Relaxed structures from a DFT study of Si3H8 adsorbed on Si/Ti-terminated Ti5Si3(0001)

They can include metastable forms and reference structures, such as a clean host or a free molecule. Learned potentials proposed many of the starting structures, and made any amorphous part.

A slab (H8Si39Ti54, net moment 0.3 μB), relaxed in rev-vdW-DF2 with the first 48 atoms held:
101
Lattice="12.894 0 0 -6.447 11.1665 0 0 0 25" pbc="T T F"
Si 6.447 0.807 6
Si 2.525 1.458 6
Si 10.369 1.458 6
Ti 0 1.858 6
Ti 4.838 2.793 6
Ti 8.056 2.793 6
Si 0 4.529 6
Si 3.922 5.18 6
Si 8.972 5.18 6
Ti 6.447 5.58 6
Ti -1.609 6.515 6
Ti 1.609 6.515 6
Si 6.447 8.251 6
Si -2.525 8.902 6
Si 2.525 8.902 6
Ti 0 9.303 6
Ti -4.838 10.237 6
Ti 4.838 10.237 6
Ti 4.298 0 7.276
Ti 8.596 0 7.276
Ti -2.149 3.722 7.276
Ti 2.149 3.722 7.276
Ti -4.298 7.444 7.276
Ti 4.298 7.444 7.276
Ti 1.609 0.929 8.552
Ti 11.285 0.929 8.552
Ti 6.447 1.864 8.552
Si 3.922 2.264 8.552
Si 8.972 2.264 8.552
Si 0 2.915 8.552
Ti 4.838 4.651 8.552
Ti 8.056 4.651 8.552
Ti 0 5.586 8.552
Si -2.525 5.987 8.552
Si 2.525 5.987 8.552
Si 6.447 6.637 8.552
Ti -1.609 8.373 8.552
Ti 1.609 8.373 8.552
Ti 6.447 9.308 8.552
Si -3.922 9.709 8.552
Si 3.922 9.709 8.552
Si 0 10.36 8.552
Ti 4.298 0 9.829
Ti 8.596 0 9.829
Ti -2.149 3.722 9.829
Ti 2.149 3.722 9.829
Ti -4.298 7.444 9.829
Ti 4.298 7.444 9.829
Ti 4.856 2.799 11.027
Ti 6.45 5.518 11.015
Ti -1.566 6.536 11.048
Si 6.45 0.77 11.124
Si 2.56 1.474 11.116
Si 10.339 1.479 11.108
Ti 0.003 1.833 11.075
Ti 8.038 2.806 11.051
Si 0.003 4.502 11.081
Si 3.89 5.193 11.073
Ti 1.583 6.535 11.087
Si -2.539 8.919 11.073
Si 2.555 8.922 11.092
Ti 0.008 9.272 11.08
Ti -4.865 10.248 11.098
Ti 4.871 10.253 11.098
Si 9.006 5.195 11.174
Si 6.447 8.197 11.16
Ti -2.114 3.722 12.54
Ti 2.129 3.75 12.531
Ti 4.256 7.436 12.523
Ti -4.25 7.481 12.503
Ti -2.151 11.117 12.541
Ti 2.163 11.157 12.55
Ti 4.852 4.591 13.444
Ti 1.581 0.903 13.461
Ti 11.307 0.917 13.47
Ti 6.447 1.978 13.527
Ti 0.02 5.564 13.465
Si 6.455 6.6 13.485
Ti -1.6 8.391 13.457
Ti 1.637 8.387 13.48
Si 3.896 2.236 13.574
Si 8.991 2.275 13.641
Si -2.454 6.017 13.6
Ti 6.464 9.195 13.631
Si 0.012 2.874 13.692
Ti 8.067 4.676 13.709
Si 2.5 6 13.708
Si -3.954 9.723 13.721
Si 3.972 9.717 13.699
Si 0.013 10.345 13.681
H 4.862 4.71 15.293
H 8.78 5.672 15.288
H 6.538 1.998 15.361
Si 6.11 3.639 15.467
H 6.893 8.642 15.627
Si 7.578 5.452 16.258
H 4.984 7.361 16.517
Si 6.463 7.524 16.596
H 5.677 3.358 16.884
H 8.304 5.057 17.513
H 6.81 8.126 17.925

A slab (H8Si39Ti54, net moment 3.1 μB), relaxed in rev-vdW-DF2 with the first 48 atoms held:
101
Lattice="12.894 0 0 -6.447 11.1665 0 0 0 25" pbc="T T F"
Si 6.447 0.807 6
Si 2.525 1.458 6
Si 10.369 1.458 6
Ti 0 1.858 6
Ti 4.838 2.793 6
Ti 8.056 2.793 6
Si 0 4.529 6
Si 3.922 5.18 6
Si 8.972 5.18 6
Ti 6.447 5.58 6
Ti -1.609 6.515 6
Ti 1.609 6.515 6
Si 6.447 8.251 6
Si -2.525 8.902 6
Si 2.525 8.902 6
Ti 0 9.303 6
Ti -4.838 10.237 6
Ti 4.838 10.237 6
Ti 4.298 0 7.276
Ti 8.596 0 7.276
Ti -2.149 3.722 7.276
Ti 2.149 3.722 7.276
Ti -4.298 7.444 7.276
Ti 4.298 7.444 7.276
Ti 1.609 0.929 8.552
Ti 11.285 0.929 8.552
Ti 6.447 1.864 8.552
Si 3.922 2.264 8.552
Si 8.972 2.264 8.552
Si 0 2.915 8.552
Ti 4.838 4.651 8.552
Ti 8.056 4.651 8.552
Ti 0 5.586 8.552
Si -2.525 5.987 8.552
Si 2.525 5.987 8.552
Si 6.447 6.637 8.552
Ti -1.609 8.373 8.552
Ti 1.609 8.373 8.552
Ti 6.447 9.308 8.552
Si -3.922 9.709 8.552
Si 3.922 9.709 8.552
Si 0 10.36 8.552
Ti 4.298 0 9.829
Ti 8.596 0 9.829
Ti -2.149 3.722 9.829
Ti 2.149 3.722 9.829
Ti -4.298 7.444 9.829
Ti 4.298 7.444 9.829
Ti -0.006 1.822 11.045
Ti -4.858 10.249 11.031
Ti 4.864 10.258 11.045
Si 6.443 0.782 11.081
Si 2.553 1.476 11.094
Ti 4.861 2.813 11.083
Ti 8.014 2.817 11.053
Si -0.002 4.485 11.11
Si 3.891 5.198 11.093
Si 8.992 5.196 11.082
Ti 6.441 5.55 11.083
Ti -1.583 6.531 11.088
Ti 1.579 6.532 11.084
Si 6.445 8.218 11.105
Si -2.562 8.923 11.118
Si 2.562 8.925 11.11
Ti -0.001 9.273 11.087
Si 10.333 1.478 11.178
Ti 4.322 0.028 12.536
Ti 8.555 0 12.534
Ti 2.163 3.721 12.534
Ti -2.168 3.757 12.533
Ti 4.303 7.431 12.538
Ti 8.586 7.408 12.539
Ti 1.557 0.885 13.482
Ti 6.433 1.853 13.464
Ti 4.816 4.664 13.476
Ti 8.061 4.67 13.467
Ti -0.003 5.58 13.482
Ti -1.605 8.371 13.478
Ti 1.605 8.375 13.476
Ti 6.453 9.392 13.502
Si 8.923 2.294 13.604
Si -0.01 2.912 13.608
Si -3.901 9.696 13.58
Si 3.91 9.712 13.613
Ti 11.289 0.924 13.681
Si 3.942 2.284 13.694
Si -2.493 6.013 13.71
Si 2.491 6.004 13.681
Si 6.44 6.613 13.693
Si -0.01 10.321 13.707
H 1.5 1.031 15.323
H 6.308 9.393 15.343
H 10.372 1.387 15.364
Si -6.069 10.978 15.496
Si 11.442 1.052 16.446
H 0.355 3.654 16.724
H -5.475 10.629 16.84
H -2.002 4.104 17.107
H 10.638 0.207 17.387
Si -0.892 3.138 17.369
H -0.676 3.027 18.843

A slab (H8Si39Ti54, net moment 3.1 μB), relaxed in rev-vdW-DF2 with the first 48 atoms held:
101
Lattice="12.894 0 0 -6.447 11.1665 0 0 0 25" pbc="T T F"
Si 6.447 0.807 6
Si 2.525 1.458 6
Si 10.369 1.458 6
Ti 0 1.858 6
Ti 4.838 2.793 6
Ti 8.056 2.793 6
Si 0 4.529 6
Si 3.922 5.18 6
Si 8.972 5.18 6
Ti 6.447 5.58 6
Ti -1.609 6.515 6
Ti 1.609 6.515 6
Si 6.447 8.251 6
Si -2.525 8.902 6
Si 2.525 8.902 6
Ti 0 9.303 6
Ti -4.838 10.237 6
Ti 4.838 10.237 6
Ti 4.298 0 7.276
Ti 8.596 0 7.276
Ti -2.149 3.722 7.276
Ti 2.149 3.722 7.276
Ti -4.298 7.444 7.276
Ti 4.298 7.444 7.276
Ti 1.609 0.929 8.552
Ti 11.285 0.929 8.552
Ti 6.447 1.864 8.552
Si 3.922 2.264 8.552
Si 8.972 2.264 8.552
Si 0 2.915 8.552
Ti 4.838 4.651 8.552
Ti 8.056 4.651 8.552
Ti 0 5.586 8.552
Si -2.525 5.987 8.552
Si 2.525 5.987 8.552
Si 6.447 6.637 8.552
Ti -1.609 8.373 8.552
Ti 1.609 8.373 8.552
Ti 6.447 9.308 8.552
Si -3.922 9.709 8.552
Si 3.922 9.709 8.552
Si 0 10.36 8.552
Ti 4.298 0 9.829
Ti 8.596 0 9.829
Ti -2.149 3.722 9.829
Ti 2.149 3.722 9.829
Ti -4.298 7.444 9.829
Ti 4.298 7.444 9.829
Ti 0.005 1.825 11.049
Ti 4.859 10.25 11.032
Ti -4.864 10.258 11.046
Si 6.451 0.782 11.082
Si 10.34 1.478 11.097
Ti 4.878 2.817 11.054
Ti 8.032 2.814 11.081
Si 0.003 4.487 11.108
Si 3.901 5.196 11.083
Si 9.003 5.198 11.093
Ti 6.453 5.55 11.083
Ti -1.579 6.533 11.084
Ti 1.584 6.532 11.086
Si 6.45 8.217 11.095
Si -2.561 8.926 11.109
Si 2.562 8.924 11.119
Ti 0.002 9.272 11.088
Si 2.559 1.477 11.182
Ti 4.339 -0.001 12.536
Ti 8.571 0.028 12.537
Ti 10.735 3.725 12.537
Ti 2.168 3.755 12.536
Ti 4.312 7.41 12.537
Ti 8.591 7.433 12.536
Ti 11.34 0.89 13.482
Ti 6.463 1.855 13.465
Ti 4.837 4.669 13.465
Ti 8.08 4.665 13.476
Ti 0.005 5.588 13.475
Ti -1.606 8.378 13.476
Ti 1.61 8.373 13.482
Ti 6.441 9.378 13.48
Si 3.975 2.295 13.607
Si 0.011 2.919 13.622
Si -3.912 9.716 13.618
Si 3.902 9.697 13.571
Ti 1.607 0.928 13.694
Si 8.956 2.285 13.691
Si -2.49 6.007 13.68
Si 2.497 6.014 13.705
Si 6.456 6.612 13.694
Si 0.01 10.32 13.709
H 11.414 1.036 15.33
H 6.61 9.365 15.325
H 2.494 1.438 15.398
Si 6.077 10.951 15.473
Si 1.511 0.869 16.46
H 3.795 9.609 17.198
H 1.126 2.056 17.279
H -4.101 11.105 17.275
Si 5.058 10.343 17.527
H 11.17 0.382 18.344
H 5.951 9.447 18.322

A slab (H8Si39Ti54, net moment 3.1 μB), relaxed in rev-vdW-DF2 with the first 48 atoms held:
101
Lattice="12.894 0 0 -6.447 11.1665 0 0 0 25" pbc="T T F"
Si 6.447 0.807 6
Si 2.525 1.458 6
Si 10.369 1.458 6
Ti 0 1.858 6
Ti 4.838 2.793 6
Ti 8.056 2.793 6
Si 0 4.529 6
Si 3.922 5.18 6
Si 8.972 5.18 6
Ti 6.447 5.58 6
Ti -1.609 6.515 6
Ti 1.609 6.515 6
Si 6.447 8.251 6
Si -2.525 8.902 6
Si 2.525 8.902 6
Ti 0 9.303 6
Ti -4.838 10.237 6
Ti 4.838 10.237 6
Ti 4.298 0 7.276
Ti 8.596 0 7.276
Ti -2.149 3.722 7.276
Ti 2.149 3.722 7.276
Ti -4.298 7.444 7.276
Ti 4.298 7.444 7.276
Ti 1.609 0.929 8.552
Ti 11.285 0.929 8.552
Ti 6.447 1.864 8.552
Si 3.922 2.264 8.552
Si 8.972 2.264 8.552
Si 0 2.915 8.552
Ti 4.838 4.651 8.552
Ti 8.056 4.651 8.552
Ti 0 5.586 8.552
Si -2.525 5.987 8.552
Si 2.525 5.987 8.552
Si 6.447 6.637 8.552
Ti -1.609 8.373 8.552
Ti 1.609 8.373 8.552
Ti 6.447 9.308 8.552
Si -3.922 9.709 8.552
Si 3.922 9.709 8.552
Si 0 10.36 8.552
Ti 4.298 0 9.829
Ti 8.596 0 9.829
Ti -2.149 3.722 9.829
Ti 2.149 3.722 9.829
Ti -4.298 7.444 9.829
Ti 4.298 7.444 9.829
Ti -0.005 1.825 11.048
Ti -4.859 10.25 11.031
Ti 4.864 10.259 11.048
Si 6.443 0.781 11.082
Si 2.553 1.477 11.095
Ti 4.861 2.814 11.083
Ti 8.015 2.817 11.053
Si -0.003 4.487 11.108
Si 3.89 5.199 11.094
Si 8.992 5.196 11.082
Ti 6.44 5.55 11.083
Ti -1.584 6.532 11.088
Ti 1.578 6.533 11.082
Si 6.445 8.217 11.095
Si -2.563 8.924 11.12
Si 2.56 8.926 11.108
Ti -0.002 9.272 11.088
Si 10.334 1.478 11.184
Ti 4.322 0.03 12.537
Ti 2.159 3.721 12.536
Ti -2.167 3.757 12.536
Ti 4.303 7.436 12.536
Ti 8.582 7.408 12.537
Ti 2.109 11.164 12.536
Ti 1.552 0.89 13.481
Ti 6.432 1.854 13.465
Ti 4.814 4.665 13.475
Ti 8.057 4.669 13.465
Ti -0.005 5.587 13.475
Ti -1.61 8.373 13.483
Ti 1.606 8.377 13.475
Ti 6.453 9.377 13.481
Si 8.921 2.294 13.605
Si -0.011 2.919 13.622
Si -3.901 9.697 13.568
Si 3.913 9.716 13.622
Ti 11.287 0.928 13.695
Si 3.94 2.285 13.695
Si -2.497 6.015 13.707
Si 2.492 6.006 13.675
Si 6.438 6.612 13.694
Si -0.011 10.321 13.708
H 1.48 1.04 15.327
H 6.288 9.365 15.327
H 10.408 1.435 15.405
Si -6.07 10.949 15.475
Si 11.392 0.865 16.465
H -3.769 9.607 17.175
H -1.117 2.053 17.284
H 4.11 11.101 17.28
Si -5.025 10.348 17.518
H 1.773 0.394 18.32
H 6.987 9.461 18.337

A slab (H8Si39Ti54, net moment 2.8 μB), relaxed in rev-vdW-DF2 with the first 48 atoms held:
101
Lattice="12.894 0 0 -6.447 11.1665 0 0 0 25" pbc="T T F"
Si 6.447 0.807 6
Si 2.525 1.458 6
Si 10.369 1.458 6
Ti 0 1.858 6
Ti 4.838 2.793 6
Ti 8.056 2.793 6
Si 0 4.529 6
Si 3.922 5.18 6
Si 8.972 5.18 6
Ti 6.447 5.58 6
Ti -1.609 6.515 6
Ti 1.609 6.515 6
Si 6.447 8.251 6
Si -2.525 8.902 6
Si 2.525 8.902 6
Ti 0 9.303 6
Ti -4.838 10.237 6
Ti 4.838 10.237 6
Ti 4.298 0 7.276
Ti 8.596 0 7.276
Ti -2.149 3.722 7.276
Ti 2.149 3.722 7.276
Ti -4.298 7.444 7.276
Ti 4.298 7.444 7.276
Ti 1.609 0.929 8.552
Ti 11.285 0.929 8.552
Ti 6.447 1.864 8.552
Si 3.922 2.264 8.552
Si 8.972 2.264 8.552
Si 0 2.915 8.552
Ti 4.838 4.651 8.552
Ti 8.056 4.651 8.552
Ti 0 5.586 8.552
Si -2.525 5.987 8.552
Si 2.525 5.987 8.552
Si 6.447 6.637 8.552
Ti -1.609 8.373 8.552
Ti 1.609 8.373 8.552
Ti 6.447 9.308 8.552
Si -3.922 9.709 8.552
Si 3.922 9.709 8.552
Si 0 10.36 8.552
Ti 4.298 0 9.829
Ti 8.596 0 9.829
Ti -2.149 3.722 9.829
Ti 2.149 3.722 9.829
Ti -4.298 7.444 9.829
Ti 4.298 7.444 9.829
Ti -0.007 1.828 11.031
Ti -4.874 10.259 11.007
Ti 4.861 10.259 11.03
Si 6.447 0.776 11.09
Si 2.55 1.481 11.074
Ti 4.866 2.811 11.085
Ti 8.027 2.81 11.086
Si -0.004 4.484 11.12
Si 3.898 5.193 11.081
Si 8.996 5.194 11.089
Ti 6.445 5.547 11.084
Ti -1.582 6.534 11.098
Ti 1.589 6.527 11.074
Si 6.44 8.217 11.072
Si 2.562 8.929 11.119
Ti -0.002 9.268 11.094
Si 10.339 1.476 11.17
Si -2.565 8.925 11.164
Ti 4.306 0.044 12.526
Ti 2.18 3.727 12.526
Ti 4.31 7.414 12.525
Ti 8.564 7.412 12.527
Ti 8.563 0.016 12.557
Ti 10.714 3.749 12.559
Ti 1.548 0.918 13.449
Ti 6.427 9.366 13.443
Ti 6.436 1.844 13.478
Ti 4.821 4.661 13.467
Ti 8.071 4.674 13.482
Ti -0.007 5.623 13.466
Ti 1.573 8.362 13.464
Si -3.957 9.726 13.525
Si 0.002 2.946 13.585
Ti -1.707 8.433 13.629
Si 3.897 9.69 13.584
Ti 11.335 0.9 13.656
Si 3.946 2.29 13.706
Si 8.939 2.285 13.69
Si -2.503 6.029 13.71
Si 2.491 6.006 13.678
Si 6.436 6.605 13.704
Si -0.022 10.324 13.696
H 1.412 1.068 15.28
H 6.201 9.406 15.261
Si -6.132 10.978 15.384
H 11.848 0.6 15.676
H -2.501 8.674 15.718
H -1.99 10.975 16.377
Si -2.726 9.748 16.791
Si -4.987 10.278 17.331
H 7.273 9.088 17.983
H -2.064 9.178 18.008
H 1.64 0.18 18.369
